Relaxed structures: C2/m Ni3Sn4(100) on Pmc21 AlInN2(010) [wurtzite (10-10)]

4 cells of Ni3Sn4(100) on 5 of AlInN2(010), with [001] along [001]; the film is strained by +3.2% and +1.7% in the plane and −2.0% along its normal. The learned potential PET-MAD placed the film on the substrate, for up to three pairs of terminations. DFT then relaxed up to 6 Å on each side of the interface, with the rest of the substrate held and the rest of the film rigid, and the same atoms of each slab alone.

The interface (40 Al, 40 In, 80 N, 24 Ni and 32 Sn atoms), relaxed in r2SCAN+rVV10:
216
Lattice="0 5.3682 0 -16.4402 0 0 0 0 46.08" pbc="T T F"
N -13.153 3.134 6.562
N -9.864 3.134 6.562
N -6.577 3.134 6.562
N -3.288 3.134 6.562
N 0 3.134 6.562
In -13.154 5.17 6.721
In -9.866 5.17 6.721
In -6.578 5.17 6.721
In -3.29 5.17 6.721
In -0.002 5.17 6.721
Al -14.796 2.661 7.345
Al -11.508 2.661 7.345
Al -8.22 2.661 7.345
Al -4.932 2.661 7.345
Al -1.644 2.661 7.345
N -14.798 0.783 7.584
N -11.51 0.783 7.584
N -8.222 0.783 7.584
N -4.934 0.783 7.584
N -1.646 0.783 7.584
N -14.797 3.475 9.11
N -11.509 3.475 9.11
N -8.221 3.475 9.11
N -4.933 3.475 9.11
N -1.645 3.475 9.11
Al -14.796 5.346 9.325
Al -11.508 5.346 9.325
Al -8.22 5.346 9.325
Al -4.932 5.346 9.325
Al -1.644 5.346 9.325
N -13.153 0.509 10.141
N -9.865 0.509 10.141
N -6.577 0.509 10.141
N -3.289 0.509 10.141
N -0.001 0.509 10.141
In -13.153 2.694 10.205
In -9.865 2.694 10.205
In -6.577 2.694 10.205
In -3.289 2.694 10.205
In -0.001 2.694 10.205
In -13.152 5.364 12.235
In -9.864 5.364 12.235
In -6.576 5.364 12.235
In -3.288 5.364 12.235
In 0 5.364 12.235
N -13.152 3.183 12.315
N -9.864 3.183 12.315
N -6.576 3.183 12.315
N -3.288 3.183 12.315
N 0 3.183 12.315
Al -14.796 2.673 13.178
Al -11.508 2.673 13.178
Al -8.22 2.673 13.178
Al -4.932 2.673 13.178
Al -1.644 2.673 13.178
N -14.796 0.796 13.331
N -11.508 0.796 13.331
N -8.22 0.796 13.331
N -4.932 0.796 13.331
N -1.644 0.796 13.331
N -14.796 3.481 14.875
N -11.508 3.481 14.875
N -8.22 3.481 14.875
N -4.932 3.481 14.875
N -1.644 3.481 14.875
Al -14.796 5.357 15.027
Al -11.508 5.357 15.027
Al -8.22 5.357 15.027
Al -4.932 5.357 15.027
Al -1.644 5.357 15.027
N -13.152 0.499 15.891
N -9.864 0.499 15.891
N -6.576 0.499 15.891
N -3.288 0.499 15.891
N 0 0.499 15.891
In -13.152 2.68 15.97
In -9.864 2.68 15.97
In -6.576 2.68 15.97
In -3.288 2.68 15.97
In 0 2.68 15.97
In -13.152 5.364 17.997
In -9.864 5.364 17.997
In -6.576 5.364 17.997
In -3.288 5.364 17.997
In 0 5.364 17.997
N -13.152 3.183 18.077
N -9.864 3.183 18.077
N -6.576 3.183 18.077
N -3.288 3.183 18.077
N 0 3.183 18.077
Al -14.796 2.673 18.941
Al -11.508 2.673 18.941
Al -8.22 2.673 18.941
Al -4.932 2.673 18.941
Al -1.644 2.673 18.941
N -14.796 0.796 19.093
N -11.508 0.796 19.093
N -8.22 0.796 19.093
N -4.932 0.796 19.093
N -1.644 0.796 19.093
N -14.796 3.481 20.637
N -11.508 3.481 20.637
N -8.22 3.481 20.637
N -4.932 3.481 20.637
N -1.644 3.481 20.637
Al -14.796 5.357 20.789
Al -11.508 5.357 20.789
Al -8.22 5.357 20.789
Al -4.932 5.357 20.789
Al -1.644 5.357 20.789
N -13.152 0.499 21.653
N -9.864 0.499 21.653
N -6.576 0.499 21.653
N -3.288 0.499 21.653
N 0 0.499 21.653
In -13.152 2.68 21.732
In -9.864 2.68 21.732
In -6.576 2.68 21.732
In -3.288 2.68 21.732
In 0 2.68 21.732
In 0 5.353 23.737
In -9.868 0.005 23.76
In -6.572 0.005 23.76
N -13.155 3.187 23.839
N -9.866 3.194 23.839
N -6.573 3.194 23.839
N -3.284 3.187 23.839
N 0.001 3.182 23.836
In -13.156 5.363 23.751
In -3.283 5.363 23.751
Al -14.799 2.668 24.703
Al -11.51 2.68 24.701
Al -8.22 2.688 24.701
Al -4.929 2.68 24.701
Al -1.64 2.668 24.703
N -14.81 0.791 24.828
N -11.521 0.804 24.838
N -8.22 0.811 24.834
N -4.918 0.804 24.838
N -1.629 0.791 24.828
N -14.803 3.48 26.4
N -11.507 3.507 26.402
N -8.22 3.518 26.398
N -4.932 3.507 26.402
N -1.636 3.48 26.4
Al -11.532 0.03 26.549
Al -8.22 0.039 26.546
Al -4.907 0.03 26.549
Al -14.818 5.36 26.516
Al -1.621 5.36 26.516
N -9.878 0.587 27.342
N -6.561 0.587 27.342
N 0 0.524 27.426
N -13.195 0.555 27.36
N -3.244 0.555 27.36
In -13.154 2.734 27.541
In -3.285 2.734 27.541
In 0.001 2.676 27.579
In -9.862 2.756 27.558
In -6.577 2.756 27.558
Ni -10.128 0.199 29.146
Ni -6.313 0.196 29.145
Ni -13.926 0.554 29.089
Ni -2.515 0.553 29.089
Sn 0 4.834 29.446
Sn -12.246 4.247 29.902
Sn -4.194 4.247 29.902
Sn -8.221 4.144 29.952
Sn -14.497 2.187 30.895
Sn -1.945 2.187 30.895
Sn -10.294 1.962 30.962
Sn -6.148 1.961 30.961
Ni -14.47 4.84 31.37
Ni -1.971 4.839 31.371
Ni -10.292 4.726 31.601
Ni -6.149 4.725 31.601
Ni -8.221 3.09 32.284
Ni -12.349 3.163 32.278
Ni -4.093 3.163 32.278
Ni -0.001 3.217 32.332
Sn -12.434 0.533 32.706
Sn -4.008 0.533 32.706
Sn 0 0.533 32.722
Sn -8.22 0.475 32.779
Sn -14.386 3.541 33.913
Sn -10.283 3.518 33.941
Sn -6.158 3.518 33.941
Sn -2.055 3.541 33.913
Ni -12.331 2.099 34.721
Ni -8.22 2.099 34.721
Ni -4.111 2.099 34.721
Ni 0 2.099 34.721
Sn -14.386 0.699 35.566
Sn -10.276 0.699 35.566
Sn -6.166 0.699 35.566
Sn -2.056 0.699 35.566
Sn -12.332 3.609 36.752
Sn -8.222 3.609 36.752
Sn -4.112 3.609 36.752
Sn -0.002 3.609 36.752
Ni -12.33 0.972 37.155
Ni -8.22 0.972 37.155
Ni -4.11 0.972 37.155
Ni 0 0.972 37.155
Ni -14.389 4.753 37.864
Ni -10.279 4.753 37.864
Ni -6.169 4.753 37.864
Ni -2.059 4.753 37.864
Sn -14.388 2.098 38.64
Sn -10.278 2.098 38.64
Sn -6.168 2.098 38.64
Sn -2.058 2.098 38.64
Sn -12.332 5.223 39.544
Sn -8.222 5.223 39.544
Sn -4.112 5.223 39.544
Sn -0.002 5.223 39.544

The strained slab of C2/m Ni3Sn4(100) alone (24 Ni and 32 Sn atoms), relaxed in r2SCAN+rVV10:
56
Lattice="0 5.3682 0 -16.4402 0 0 0 0 24" pbc="T T F"
Ni -14.385 0.197 6.875
Ni -10.278 0.198 6.875
Ni -6.165 0.197 6.875
Ni -2.056 0.196 6.875
Sn -12.331 4.298 7.434
Sn -8.221 4.303 7.434
Sn -4.111 4.298 7.434
Sn -0.001 4.3 7.434
Sn -14.385 2.095 8.423
Sn -10.275 2.096 8.423
Sn -6.166 2.096 8.423
Sn -2.055 2.095 8.423
Ni -14.386 4.733 9.217
Ni -10.275 4.733 9.216
Ni -6.165 4.733 9.216
Ni -2.055 4.733 9.217
Ni -12.33 3.162 9.792
Ni -8.22 3.162 9.791
Ni -4.11 3.161 9.792
Ni 0 3.161 9.792
Sn -12.33 0.549 10.306
Sn -8.22 0.549 10.307
Sn -4.11 0.549 10.306
Sn 0 0.549 10.307
Sn -14.384 3.495 11.49
Sn -10.274 3.495 11.49
Sn -6.164 3.495 11.49
Sn -2.054 3.495 11.49
Ni -16.438 2.099 12.287
Ni -12.328 2.099 12.287
Ni -8.218 2.099 12.287
Ni -4.108 2.099 12.287
Sn -14.384 0.699 13.132
Sn -10.274 0.699 13.132
Sn -6.164 0.699 13.132
Sn -2.053 0.699 13.132
Sn -12.33 3.609 14.318
Sn -8.22 3.609 14.318
Sn -4.11 3.609 14.318
Sn 0 3.609 14.318
Ni -16.438 0.972 14.722
Ni -12.328 0.972 14.722
Ni -8.218 0.972 14.722
Ni -4.108 0.972 14.722
Ni -14.387 4.753 15.43
Ni -10.277 4.753 15.43
Ni -6.167 4.753 15.43
Ni -2.057 4.753 15.43
Sn -14.386 2.098 16.206
Sn -10.276 2.098 16.206
Sn -6.166 2.098 16.206
Sn -2.056 2.098 16.206
Sn -12.33 5.222 17.111
Sn -8.22 5.222 17.111
Sn -4.11 5.222 17.111
Sn 0 5.222 17.111

The interface (40 Al, 40 In, 80 N, 24 Ni and 32 Sn atoms), relaxed in r2SCAN+rVV10:
216
Lattice="0 5.3682 0 -16.4402 0 0 0 0 46.08" pbc="T T F"
N -13.153 3.134 6.553
N -9.864 3.134 6.553
N -6.577 3.134 6.553
N -3.288 3.134 6.553
N 0 3.134 6.553
In -13.154 5.17 6.711
In -9.866 5.17 6.711
In -6.578 5.17 6.711
In -3.29 5.17 6.711
In -0.002 5.17 6.711
Al -14.796 2.661 7.336
Al -11.508 2.661 7.336
Al -8.22 2.661 7.336
Al -4.932 2.661 7.336
Al -1.644 2.661 7.336
N -14.798 0.783 7.575
N -11.51 0.783 7.575
N -8.222 0.783 7.575
N -4.934 0.783 7.575
N -1.646 0.783 7.575
N -14.797 3.475 9.101
N -11.509 3.475 9.101
N -8.221 3.475 9.101
N -4.933 3.475 9.101
N -1.645 3.475 9.101
Al -14.796 5.346 9.316
Al -11.508 5.346 9.316
Al -8.22 5.346 9.316
Al -4.932 5.346 9.316
Al -1.644 5.346 9.316
N -13.153 0.509 10.131
N -9.865 0.509 10.131
N -6.577 0.509 10.131
N -3.289 0.509 10.131
N -0.001 0.509 10.131
In -13.153 2.694 10.195
In -9.865 2.694 10.195
In -6.577 2.694 10.195
In -3.289 2.694 10.195
In -0.001 2.694 10.195
In -13.152 5.364 12.226
In -9.864 5.364 12.226
In -6.576 5.364 12.226
In -3.288 5.364 12.226
In 0 5.364 12.226
N -13.152 3.183 12.306
N -9.864 3.183 12.306
N -6.576 3.183 12.306
N -3.288 3.183 12.306
N 0 3.183 12.306
Al -14.796 2.673 13.169
Al -11.508 2.673 13.169
Al -8.22 2.673 13.169
Al -4.932 2.673 13.169
Al -1.644 2.673 13.169
N -14.796 0.796 13.322
N -11.508 0.796 13.322
N -8.22 0.796 13.322
N -4.932 0.796 13.322
N -1.644 0.796 13.322
N -14.796 3.481 14.865
N -11.508 3.481 14.865
N -8.22 3.481 14.865
N -4.932 3.481 14.865
N -1.644 3.481 14.865
Al -14.796 5.357 15.018
Al -11.508 5.357 15.018
Al -8.22 5.357 15.018
Al -4.932 5.357 15.018
Al -1.644 5.357 15.018
N -13.152 0.499 15.881
N -9.864 0.499 15.881
N -6.576 0.499 15.881
N -3.288 0.499 15.881
N 0 0.499 15.881
In -13.152 2.68 15.961
In -9.864 2.68 15.961
In -6.576 2.68 15.961
In -3.288 2.68 15.961
In 0 2.68 15.961
In -13.152 5.364 17.988
In -9.864 5.364 17.988
In -6.576 5.364 17.988
In -3.288 5.364 17.988
In 0 5.364 17.988
N -13.152 3.183 18.068
N -9.864 3.183 18.068
N -6.576 3.183 18.068
N -3.288 3.183 18.068
N 0 3.183 18.068
Al -14.796 2.673 18.931
Al -11.508 2.673 18.931
Al -8.22 2.673 18.931
Al -4.932 2.673 18.931
Al -1.644 2.673 18.931
N -14.796 0.796 19.084
N -11.508 0.796 19.084
N -8.22 0.796 19.084
N -4.932 0.796 19.084
N -1.644 0.796 19.084
N -14.796 3.481 20.627
N -11.508 3.481 20.627
N -8.22 3.481 20.627
N -4.932 3.481 20.627
N -1.644 3.481 20.627
Al -14.796 5.357 20.78
Al -11.508 5.357 20.78
Al -8.22 5.357 20.78
Al -4.932 5.357 20.78
Al -1.644 5.357 20.78
N -13.152 0.499 21.643
N -9.864 0.499 21.643
N -6.576 0.499 21.643
N -3.288 0.499 21.643
N 0 0.499 21.643
In -13.152 2.68 21.723
In -9.864 2.68 21.723
In -6.576 2.68 21.723
In -3.288 2.68 21.723
In 0 2.68 21.723
In -6.592 5.358 23.705
In -3.267 5.358 23.705
N -9.852 3.185 23.849
N -6.58 3.197 23.811
N -3.279 3.197 23.811
N -0.007 3.185 23.849
In -13.15 5.368 23.768
In -9.848 5.367 23.759
In -0.011 5.367 23.76
N -13.15 3.179 23.857
N -4.93 0.824 24.688
Al -14.806 2.67 24.725
Al -11.493 2.67 24.725
Al -8.191 2.68 24.714
Al -4.93 2.691 24.661
Al -1.668 2.68 24.714
N -8.191 0.803 24.837
N -1.668 0.802 24.838
N -14.808 0.787 24.868
N -11.491 0.787 24.868
Al -4.93 0.039 26.343
N -4.93 3.526 26.332
N -14.823 3.469 26.443
N -11.475 3.469 26.443
N -8.147 3.495 26.419
N -1.711 3.495 26.419
Al -8.092 0.012 26.529
Al -1.765 0.011 26.529
Al -14.842 5.352 26.564
Al -11.454 5.352 26.564
N -13.148 0.507 27.369
N -9.754 0.522 27.375
N -0.102 0.522 27.375
N -6.431 0.574 27.373
N -3.427 0.573 27.372
In -13.149 2.726 27.576
In -9.806 2.737 27.571
In -0.051 2.737 27.571
In -6.514 2.776 27.628
In -3.344 2.776 27.625
Sn -4.923 0.198 29.122
Sn -9.199 0.106 29.409
Sn -0.648 0.105 29.411
Sn -13.144 0.092 29.458
Ni -4.923 2.932 29.822
Ni -9.035 2.897 30.024
Ni -0.81 2.898 30.026
Ni -13.142 2.912 30.13
Ni -6.993 4.377 30.536
Ni -2.853 4.377 30.538
Ni -15.165 4.409 30.729
Ni -11.121 4.408 30.729
Sn -6.962 1.697 30.928
Sn -2.884 1.698 30.928
Sn -15.193 1.739 31.046
Sn -11.092 1.739 31.046
Sn -4.922 4.133 32.219
Sn -9.007 4.129 32.348
Sn -0.838 4.13 32.349
Sn -13.142 4.158 32.429
Ni -6.951 0.188 33.03
Ni -2.894 0.188 33.031
Ni -15.217 0.209 33.111
Ni -11.067 0.209 33.111
Sn -13.142 1.611 33.902
Sn -9.011 1.606 33.882
Sn -4.922 1.629 33.855
Sn -0.833 1.606 33.882
Sn -15.199 3.965 35.052
Sn -11.089 3.965 35.052
Sn -6.979 3.965 35.052
Sn -2.869 3.965 35.052
Ni -15.196 1.298 35.559
Ni -11.086 1.298 35.559
Ni -6.976 1.298 35.559
Ni -2.866 1.298 35.559
Ni -13.143 2.818 36.282
Ni -9.033 2.818 36.282
Ni -4.923 2.818 36.282
Ni -0.813 2.818 36.282
Sn -13.142 0.172 36.806
Sn -9.031 0.172 36.806
Sn -4.921 0.172 36.806
Sn -0.811 0.172 36.806
Sn -15.195 2.424 38.038
Sn -11.085 2.424 38.038
Sn -6.975 2.424 38.038
Sn -2.865 2.424 38.038
Ni -13.142 3.925 38.638
Ni -9.032 3.925 38.638
Ni -4.922 3.925 38.638
Ni -0.812 3.925 38.638
Sn -15.196 5.148 39.494
Sn -11.086 5.148 39.494
Sn -6.976 5.148 39.494
Sn -2.866 5.148 39.494

The strained slab of C2/m Ni3Sn4(100) alone (24 Ni and 32 Sn atoms), relaxed in r2SCAN+rVV10:
56
Lattice="0 5.3682 0 -16.4402 0 0 0 0 24" pbc="T T F"
Sn -13.138 0.068 7.011
Sn -9.028 0.068 7.011
Sn -4.918 0.068 7.011
Sn -0.808 0.068 7.011
Ni -13.138 2.903 7.715
Ni -9.028 2.903 7.715
Ni -4.918 2.903 7.714
Ni -0.808 2.903 7.714
Ni -15.193 4.43 8.303
Ni -11.083 4.43 8.303
Ni -6.973 4.43 8.303
Ni -2.863 4.43 8.303
Sn -15.193 1.728 8.543
Sn -11.083 1.728 8.543
Sn -6.973 1.728 8.543
Sn -2.863 1.728 8.543
Sn -13.138 4.192 9.942
Sn -9.028 4.192 9.942
Sn -4.918 4.192 9.942
Sn -0.808 4.192 9.942
Ni -15.193 0.252 10.665
Ni -11.083 0.252 10.665
Ni -6.973 0.252 10.665
Ni -2.863 0.252 10.665
Sn -13.139 1.67 11.47
Sn -9.028 1.67 11.47
Sn -4.918 1.67 11.47
Sn -0.808 1.67 11.47
Sn -15.195 4.022 12.644
Sn -11.085 4.022 12.644
Sn -6.975 4.022 12.644
Sn -2.865 4.022 12.644
Ni -15.193 1.355 13.152
Ni -11.083 1.355 13.152
Ni -6.973 1.355 13.152
Ni -2.863 1.355 13.152
Ni -13.14 2.876 13.874
Ni -9.03 2.876 13.874
Ni -4.92 2.876 13.874
Ni -0.809 2.876 13.874
Sn -13.138 0.229 14.399
Sn -9.028 0.229 14.399
Sn -4.918 0.229 14.399
Sn -0.808 0.229 14.399
Sn -15.192 2.481 15.63
Sn -11.082 2.481 15.63
Sn -6.972 2.481 15.63
Sn -2.862 2.481 15.63
Ni -13.139 3.982 16.23
Ni -9.028 3.982 16.23
Ni -4.918 3.982 16.23
Ni -0.808 3.982 16.23
Sn -15.193 5.205 17.087
Sn -11.083 5.205 17.087
Sn -6.973 5.205 17.087
Sn -2.863 5.205 17.087

The interface (40 Al, 40 In, 80 N, 24 Ni and 32 Sn atoms), relaxed in r2SCAN+rVV10:
216
Lattice="0 5.3682 0 -16.4402 0 0 0 0 46.08" pbc="T T F"
N -13.153 3.134 6.572
N -9.864 3.134 6.572
N -6.577 3.134 6.572
N -3.288 3.134 6.572
N 0 3.134 6.572
In -13.154 5.17 6.731
In -9.866 5.17 6.731
In -6.578 5.17 6.731
In -3.29 5.17 6.731
In -0.002 5.17 6.731
Al -14.796 2.661 7.355
Al -11.508 2.661 7.355
Al -8.22 2.661 7.355
Al -4.932 2.661 7.355
Al -1.644 2.661 7.355
N -14.798 0.783 7.594
N -11.51 0.783 7.594
N -8.222 0.783 7.594
N -4.934 0.783 7.594
N -1.646 0.783 7.594
N -14.797 3.475 9.12
N -11.509 3.475 9.12
N -8.221 3.475 9.12
N -4.933 3.475 9.12
N -1.645 3.475 9.12
Al -14.796 5.346 9.335
Al -11.508 5.346 9.335
Al -8.22 5.346 9.335
Al -4.932 5.346 9.335
Al -1.644 5.346 9.335
N -13.153 0.509 10.15
N -9.865 0.509 10.15
N -6.577 0.509 10.15
N -3.289 0.509 10.15
N -0.001 0.509 10.15
In -13.153 2.694 10.214
In -9.865 2.694 10.214
In -6.577 2.694 10.214
In -3.289 2.694 10.214
In -0.001 2.694 10.214
In -13.152 5.364 12.245
In -9.864 5.364 12.245
In -6.576 5.364 12.245
In -3.288 5.364 12.245
In 0 5.364 12.245
N -13.152 3.183 12.325
N -9.864 3.183 12.325
N -6.576 3.183 12.325
N -3.288 3.183 12.325
N 0 3.183 12.325
Al -14.796 2.673 13.188
Al -11.508 2.673 13.188
Al -8.22 2.673 13.188
Al -4.932 2.673 13.188
Al -1.644 2.673 13.188
N -14.796 0.796 13.341
N -11.508 0.796 13.341
N -8.22 0.796 13.341
N -4.932 0.796 13.341
N -1.644 0.796 13.341
N -14.796 3.481 14.884
N -11.508 3.481 14.884
N -8.22 3.481 14.884
N -4.932 3.481 14.884
N -1.644 3.481 14.884
Al -14.796 5.357 15.037
Al -11.508 5.357 15.037
Al -8.22 5.357 15.037
Al -4.932 5.357 15.037
Al -1.644 5.357 15.037
N -13.152 0.499 15.9
N -9.864 0.499 15.9
N -6.576 0.499 15.9
N -3.288 0.499 15.9
N 0 0.499 15.9
In -13.152 2.68 15.98
In -9.864 2.68 15.98
In -6.576 2.68 15.98
In -3.288 2.68 15.98
In 0 2.68 15.98
In -13.152 5.364 18.007
In -9.864 5.364 18.007
In -6.576 5.364 18.007
In -3.288 5.364 18.007
In 0 5.364 18.007
N -13.152 3.183 18.087
N -9.864 3.183 18.087
N -6.576 3.183 18.087
N -3.288 3.183 18.087
N 0 3.183 18.087
Al -14.796 2.673 18.951
Al -11.508 2.673 18.951
Al -8.22 2.673 18.951
Al -4.932 2.673 18.951
Al -1.644 2.673 18.951
N -14.796 0.796 19.103
N -11.508 0.796 19.103
N -8.22 0.796 19.103
N -4.932 0.796 19.103
N -1.644 0.796 19.103
N -14.796 3.481 20.647
N -11.508 3.481 20.647
N -8.22 3.481 20.647
N -4.932 3.481 20.647
N -1.644 3.481 20.647
Al -14.796 5.357 20.799
Al -11.508 5.357 20.799
Al -8.22 5.357 20.799
Al -4.932 5.357 20.799
Al -1.644 5.357 20.799
N -13.152 0.499 21.663
N -9.864 0.499 21.663
N -6.576 0.499 21.663
N -3.288 0.499 21.663
N 0 0.499 21.663
In -13.152 2.68 21.742
In -9.864 2.68 21.742
In -6.576 2.68 21.742
In -3.288 2.68 21.742
In 0 2.68 21.742
In -6.577 5.361 23.738
N -13.148 3.178 23.845
N -0.005 3.178 23.845
In -13.145 5.36 23.777
In -9.87 5.356 23.753
In -3.28 5.356 23.751
In -0.007 5.36 23.776
N -9.873 3.184 23.854
N -6.576 3.191 23.856
N -3.278 3.185 23.854
Al -14.796 2.668 24.69
Al -11.505 2.668 24.726
Al -8.222 2.677 24.735
Al -4.93 2.677 24.733
Al -1.646 2.668 24.728
N -8.225 0.799 24.793
N -4.926 0.799 24.788
N -14.797 0.792 24.875
N -11.498 0.789 24.878
N -1.655 0.789 24.878
N -14.796 3.482 26.372
N -11.538 3.471 26.434
N -8.244 3.486 26.439
N -4.909 3.486 26.438
N -1.613 3.471 26.436
Al -8.15 0.018 26.481
Al -4.999 0.019 26.474
Al -14.798 5.344 26.563
Al -11.441 5.352 26.568
Al -1.713 5.353 26.567
N -6.572 0.582 27.326
N -13.116 0.511 27.418
N -9.764 0.538 27.416
N -3.391 0.54 27.415
N -0.04 0.511 27.418
In -16.386 2.688 27.572
In -13.204 2.687 27.567
In -9.905 2.732 27.631
In -6.576 2.72 27.632
In -3.248 2.734 27.632
Sn -8.921 5.209 29.313
Sn -4.264 5.216 29.304
Sn -12.858 5.079 29.399
Sn -0.32 5.08 29.399
Ni -14.811 3.541 30.012
Ni -6.594 3.835 30.028
Ni -10.762 3.646 30.103
Ni -2.424 3.652 30.105
Sn -8.603 2.331 30.762
Sn -4.583 2.337 30.756
Sn -12.755 2.171 30.894
Sn -0.432 2.174 30.892
Sn -14.814 5.179 32.041
Sn -6.592 5.339 32.02
Sn -10.667 5.259 32.051
Sn -2.521 5.263 32.051
Ni -14.813 2.491 32.485
Ni -10.686 2.536 32.478
Ni -2.503 2.538 32.476
Ni -6.593 2.586 32.458
Ni -12.753 0.984 33.335
Ni -0.434 0.986 33.335
Ni -8.639 1.061 33.33
Ni -4.547 1.062 33.33
Sn -12.748 3.653 33.782
Sn -8.626 3.698 33.755
Sn -4.56 3.699 33.755
Sn -0.44 3.654 33.781
Sn -14.813 1.328 34.972
Sn -10.703 1.328 34.972
Sn -6.593 1.328 34.972
Sn -2.483 1.328 34.972
Ni -12.758 5.273 35.752
Ni -8.648 5.273 35.752
Ni -4.538 5.273 35.752
Ni -0.428 5.273 35.752
Sn -14.815 3.861 36.52
Sn -10.705 3.861 36.52
Sn -6.595 3.861 36.52
Sn -2.485 3.861 36.52
Sn -12.759 1.35 37.892
Sn -8.649 1.35 37.892
Sn -4.539 1.35 37.892
Sn -0.429 1.35 37.892
Ni -12.762 4.071 38.137
Ni -8.652 4.071 38.137
Ni -4.542 4.071 38.137
Ni -0.431 4.071 38.137
Ni -14.816 2.539 38.728
Ni -10.706 2.539 38.728
Ni -6.596 2.539 38.728
Ni -2.486 2.539 38.728
Sn -14.817 5.066 39.525
Sn -10.707 5.066 39.525
Sn -6.597 5.066 39.525
Sn -2.487 5.066 39.525

The strained slab of C2/m Ni3Sn4(100) alone (24 Ni and 32 Sn atoms), relaxed in r2SCAN+rVV10:
56
Lattice="0 5.3682 0 -16.4402 0 0 0 0 24" pbc="T T F"
Sn -12.76 4.908 6.975
Sn -8.65 4.908 6.975
Sn -4.54 4.908 6.975
Sn -0.43 4.908 6.975
Ni -14.815 3.666 7.792
Ni -10.705 3.666 7.792
Ni -6.595 3.666 7.792
Ni -2.485 3.666 7.792
Sn -12.76 2.13 8.369
Sn -8.65 2.13 8.369
Sn -4.54 2.13 8.369
Sn -0.43 2.13 8.369
Sn -14.815 5.266 9.641
Sn -10.705 5.266 9.641
Sn -6.595 5.266 9.64
Sn -2.485 5.266 9.641
Ni -14.815 2.516 10.068
Ni -10.705 2.516 10.068
Ni -6.595 2.516 10.067
Ni -2.485 2.516 10.068
Ni -12.76 1.027 10.887
Ni -8.65 1.027 10.887
Ni -4.54 1.027 10.887
Ni -0.43 1.027 10.887
Sn -12.76 3.663 11.338
Sn -8.65 3.663 11.338
Sn -4.54 3.663 11.338
Sn -0.43 3.663 11.338
Sn -14.815 1.329 12.536
Sn -10.704 1.329 12.536
Sn -6.594 1.329 12.536
Sn -2.484 1.329 12.536
Ni -12.76 5.275 13.316
Ni -8.65 5.275 13.316
Ni -4.54 5.275 13.316
Ni -0.429 5.275 13.316
Sn -14.817 3.863 14.084
Sn -10.707 3.863 14.084
Sn -6.596 3.863 14.084
Sn -2.486 3.863 14.084
Sn -12.76 1.352 15.456
Sn -8.65 1.352 15.456
Sn -4.54 1.352 15.456
Sn -0.43 1.352 15.456
Ni -12.763 4.072 15.701
Ni -8.653 4.072 15.701
Ni -4.543 4.072 15.701
Ni -0.433 4.072 15.701
Ni -14.817 2.541 16.292
Ni -10.707 2.541 16.292
Ni -6.597 2.541 16.292
Ni -2.487 2.541 16.292
Sn -14.818 5.068 17.089
Sn -10.708 5.068 17.089
Sn -6.598 5.068 17.089
Sn -2.488 5.068 17.089
